Crystal record: CsRbLi2SnSe4 (P2)

This crystal was modelled from Cs2Li2HfSe4 (C222; itself a constructed crystal) by replacing 50% of the Cs by Rb in an ordered pattern, then replacing Hf by Sn.

How was it computed?
The geometry is from HSE06 (our DFT code, 420 eV cutoff) under symmetry constraints. Values from r2SCAN (our DFT code) and the machine-learned potential PET-OMAD-S+D3(BJ) follow a separate relaxation.

Computing times, on virtual CPUs of a shared AMD EPYC server
Method | k-points | One run
HSE06 (our DFT code) | 3×3×3 | 78 s on 2 CPUs
r2SCAN (our DFT code) | 5×5×4 | 1.9 min on 1 CPU
r2SCAN+D3(BJ) (our DFT code) | 5×5×4 | 74 s on 1 CPU
N12-SX (VASP) | 3×3×2 | not given
PET-OMAD-S+D3(BJ) | n/a | under 1 s on 1 CPU
One run is the wall time to compute the 9-atom cell from scratch, at fixed geometry with those k-points, plus any analysis of its bands, orbitals and charges, which differs between methods. Semilocal runs correct the energies, forces and stresses of HSE06 (our DFT code) for a coarse k-mesh, and a single run's time leaves them out.

The HSE06 k-mesh is coarse, which can put its gap about 0.05 eV off.

What does the calculation predict?
Property | Method and value
Band gap (eV) | HSE06 gives 2.67, r2SCAN gives 2.11
Formation energy (eV/atom) | HSE06 gives −1.140, r2SCAN gives −1.204, PET-OMAD-S+D3(BJ) gives −1.038
Volume per atom (Å³) | HSE06 gives 31.66, r2SCAN gives 31.16, PET-OMAD-S+D3(BJ) gives 27.32
Bulk modulus (GPa) | PET-OMAD-S+D3(BJ) gives 21

In HSE06 the gap is indirect. Local-orbital LDA in the program GPAW disagrees on the band gap, giving 1.43 eV.

What is known of its stability?
At 0 K, HSE06 finds no imaginary vibration at the zone centre.

Where are the atoms?
{"space_group": "P2 (No. 3)", "abc_angstrom": [6.364, 6.336, 7.661], "angles": [90, 112.73, 90], "sites": [["Li", "1a", 0, 0.9956, 0], ["Li", "1c", 0.5, 0.4972, 0], ["Se", "2e", 0.3584, 0.2301, 0.1974], ["Se", "2e", 0.1757, 0.7637, 0.8009], ["Rb", "1d", 0.5, 0.7647, 0.5], ["Cs", "1b", 0, 0.2576, 0.5], ["Sn", "1c", 0.5, 0.9972, 0]]}